Relaxed structures: P63/mmc Zn(10-10) on P2/c InTaO4(010)

2 cells of Zn(10-10) on 1 of InTaO4(010), with [0001] along [100]; the film is strained by +2.6% and −2.1% in the plane and −0.2% along its normal. The learned potential PET-MAD placed the film on the substrate, for up to three pairs of terminations. DFT then relaxed up to 6 Å on each side of the interface, with the rest of the substrate held and the rest of the film rigid, and the same atoms of each slab alone.

The interface (In8O32Ta8Zn24), relaxed in r2SCAN+rVV10:
72
Lattice="4.8373 0 0 0.1197 5.1607 0 0 0 50.4" pbc="T T F"
O 3.59 0.309 7.35
O 1.304 2.278 7.35
In 4.924 3.875 7.887
Ta 2.445 1.293 8.468
O 3.54 2.853 8.987
O 1.474 4.894 8.987
O 3.467 0.305 10.136
O 1.427 2.276 10.135
Ta 2.508 3.87 10.582
In 0.03 1.29 11.388
O 3.744 3.086 11.762
O 1.271 4.654 11.762
O 3.685 0.511 13.117
O 1.212 2.07 13.117
In 0.09 3.87 13.457
Ta 2.449 1.29 14.317
O 3.526 2.906 14.729
O 1.491 4.835 14.729
O 3.466 0.326 15.909
O 1.431 2.255 15.909
Ta 2.508 3.87 16.322
In 0.03 1.29 17.181
O 3.745 3.091 17.522
O 1.272 4.65 17.522
O 3.685 0.511 18.898
O 1.212 2.07 18.898
In 0.09 3.87 19.239
Ta 2.449 1.29 20.099
O 3.526 2.906 20.511
O 1.491 4.835 20.511
O 3.466 0.326 21.691
O 1.431 2.255 21.691
Ta 2.508 3.87 22.103
In 0.03 1.29 22.963
O 3.745 3.091 23.304
O 1.272 4.65 23.304
O 3.689 0.512 24.69
O 1.224 2.071 24.671
In 0.094 3.868 25.006
Ta 2.448 1.296 25.884
O 3.526 2.913 26.272
O 1.486 4.846 26.274
O 3.478 0.349 27.519
O 1.393 2.253 27.456
Ta 2.504 3.874 27.84
In 0.056 1.303 28.816
O 3.621 3.034 29.085
O 1.323 4.628 29.103
Zn 3.684 3.166 31.145
Zn 1.241 4.381 31.126
Zn 1.187 1.832 31.368
Zn 3.666 0.501 31.627
Zn 1.78 0.492 33.445
Zn 2.014 3.093 33.418
Zn 4.303 1.82 33.926
Zn 4.241 4.389 34.025
Zn 1.618 4.381 35.632
Zn 1.622 1.798 35.665
Zn 4.018 0.513 36.353
Zn 4.077 3.093 36.353
Zn 1.599 0.513 37.866
Zn 1.659 3.093 37.866
Zn 4.043 1.802 38.542
Zn 4.103 4.382 38.542
Zn 1.642 1.803 40.237
Zn 1.702 4.384 40.237
Zn 4.033 0.51 40.758
Zn 4.093 3.091 40.758
Zn 1.596 0.515 42.682
Zn 1.656 3.096 42.682
Zn 4.037 1.801 43.061
Zn 4.097 4.381 43.061

The strained slab of P63/mmc Zn(10-10) alone (Zn24), relaxed in r2SCAN+rVV10:
24
Lattice="4.8373 0 0 0.1197 5.1607 0 0 0 25.6" pbc="T T F"
Zn 1.42 1.802 7.003
Zn 1.48 4.383 7.003
Zn 3.88 0.524 7.079
Zn 3.94 3.105 7.08
Zn 2.178 0.501 9.194
Zn 2.238 3.081 9.195
Zn 4.53 1.781 9.54
Zn 4.59 4.361 9.538
Zn 1.69 1.796 11.331
Zn 1.744 4.377 11.33
Zn 4.127 0.505 11.974
Zn 4.187 3.085 11.974
Zn 1.708 0.505 13.487
Zn 1.768 3.085 13.487
Zn 4.152 1.794 14.164
Zn 4.212 4.374 14.164
Zn 1.751 1.796 15.858
Zn 1.811 4.376 15.858
Zn 4.142 0.502 16.38
Zn 4.202 3.083 16.38
Zn 1.705 0.507 18.304
Zn 1.765 3.088 18.304
Zn 4.147 1.793 18.683
Zn 4.207 4.373 18.683
